Relaxed point defects in GaAl3Sb4 (P-43m)

Each is one defect in a periodic cell, named by the atoms that it adds and removes. Nearby atoms may have rearranged, and its site needn't be the most stable one. Unless it was free, the lattice is the bulk crystal's, which may come from another functional.

One interstitial Sb atom (Al18Ga6Sb25, charge +3), relaxed in r2SCAN+rVV10:
49
Lattice="-6.1463 -6.1463 6.1463 -6.1463 6.1463 6.1463 -6.1463 0 -12.2925" pbc="T T T"
Al -9.274 -0.096 -9.116
Sb -10.766 -1.607 -7.608
Sb -7.592 1.492 -7.631
Ga -12.205 0.05 -6.168
Al -9.114 -3.054 -6.145
Ga -6.028 -0.06 -6.115
Al -9.137 3.061 -6.11
Sb -13.722 -4.597 -4.657
Sb -10.623 -4.636 -4.593
Sb -13.753 -1.473 -4.624
Sb -7.631 -1.508 -4.596
Sb -10.699 1.532 -4.606
Sb -13.765 4.559 -4.609
Al -3.081 -0.055 -3.085
Al -9.134 0.043 -3.059
Al -15.321 0.051 -3.066
Al -12.196 3.062 -3.031
Al -12.114 -2.947 -2.935
Sb -16.734 -1.66 -1.642
Sb -7.648 -4.586 -1.536
Sb -4.583 -1.57 -1.546
Sb -13.761 1.531 -1.531
Sb -7.603 1.555 -1.51
Sb -10.681 4.578 -1.504
Sb -10.62 -1.429 -1.431
Ga -18.22 -0.17 -0.139
Ga -6.118 -0.063 -0.059
Al -9.151 -3.08 0.035
Ga -12.235 0.048 0.04
Al -9.142 3.066 0.028
Sb -10.707 -4.605 1.543
Sb -13.758 -1.516 1.522
Sb -4.608 1.506 1.498
Sb -10.706 1.57 1.542
Sb -7.614 4.641 1.529
Sb -7.629 -1.517 1.551
Al -6.079 -3.058 3.039
Al -9.162 0.044 3.049
Al -12.257 -3.081 3.059
Al -15.283 -0.064 3.142
Al -12.261 3.066 3.063
Al -6.131 3.07 3.051
Sb -7.616 -4.647 4.549
Sb -10.792 -1.43 4.529
Sb -7.622 1.533 4.621
Al -9.291 -2.95 6.023
Ga -12.274 0.043 6.139
Al -9.196 3.064 6.112
Sb -10.707 1.532 7.668
